Relaxed structures: RbLi2CuSe2

In RbLi2CuSe2, every Li atom was replaced by Na or K. Each began in the structure of RbLi2CuSe2, and the atoms and the lattice relaxed within its symmetry.

RbLi2CuSe2 (I4mm), relaxed in r2SCAN (VASP):
{"group": "I4mm", "cell": {"a": 4.642, "c": 13.711}, "sites": [["Cu", "2a", 0, 0, 0.505], ["Li", "4b", 0, 0.5, 0.2546], ["Rb", "2a", 0, 0, 0.0052], ["Se", "2a", 0, 0, 0.3431], ["Se", "2a", 0, 0, 0.667]]}

RbLi2CuSe2 (I4mm), relaxed in SCAN+rVV10 (VASP):
{"group": "I4mm", "cell": {"a": 4.605, "c": 13.664}, "sites": [["Cu", "2a", 0, 0, 0.5038], ["Li", "4b", 0, 0.5, 0.2557], ["Rb", "2a", 0, 0, 0.0064], ["Se", "2a", 0, 0, 0.3422], ["Se", "2a", 0, 0, 0.6658]]}

RbLi2CuSe2 (I4mm), relaxed in PBEsol+D3 (SIESTA):
{"group": "I4mm", "cell": {"a": 4.608, "c": 13.387}, "sites": [["Cu", "2a", 0, 0, 0.5045], ["Li", "4b", 0, 0.5, 0.2549], ["Rb", "2a", 0, 0, 0.0061], ["Se", "2a", 0, 0, 0.3381], ["Se", "2a", 0, 0, 0.671]]}

RbNa2CuSe2 (I4mm), unstable to distortion according to a learned potential, relaxed in r2SCAN (VASP):
{"group": "I4mm", "cell": {"a": 4.975, "c": 14.65}, "sites": [["Cu", "2a", 0, 0, 0.505], ["Na", "4b", 0, 0.5, 0.255], ["Rb", "2a", 0, 0, 0.0046], ["Se", "2a", 0, 0, 0.3537], ["Se", "2a", 0, 0, 0.6563]]}

RbK2CuSe2 (I4/mmm), unstable to distortion according to a learned potential, relaxed in r2SCAN (VASP):
{"group": "I4/mmm", "cell": {"a": 5.345, "c": 15.996}, "sites": [["Cu", "2b", 0, 0, 0.5], ["K", "4d", 0, 0.5, 0.25], ["Rb", "2a", 0, 0, 0], ["Se", "4e", 0, 0, 0.3613]]}

RbK2CuSe2 (I4/mmm), unstable to distortion according to a learned potential, relaxed in SCAN+rVV10 (VASP):
{"group": "I4/mmm", "cell": {"a": 5.287, "c": 15.94}, "sites": [["Cu", "2b", 0, 0, 0.5], ["K", "4d", 0, 0.5, 0.25], ["Rb", "2a", 0, 0, 0], ["Se", "4e", 0, 0, 0.3615]]}

RbK2CuSe2 (I4/mmm), unstable to distortion according to a learned potential, relaxed in PBEsol+D3 (SIESTA):
{"group": "I4/mmm", "cell": {"a": 5.18, "c": 15.999}, "sites": [["Cu", "2b", 0, 0, 0.5], ["K", "4d", 0, 0.5, 0.25], ["Rb", "2a", 0, 0, 0], ["Se", "4e", 0, 0, 0.3609]]}
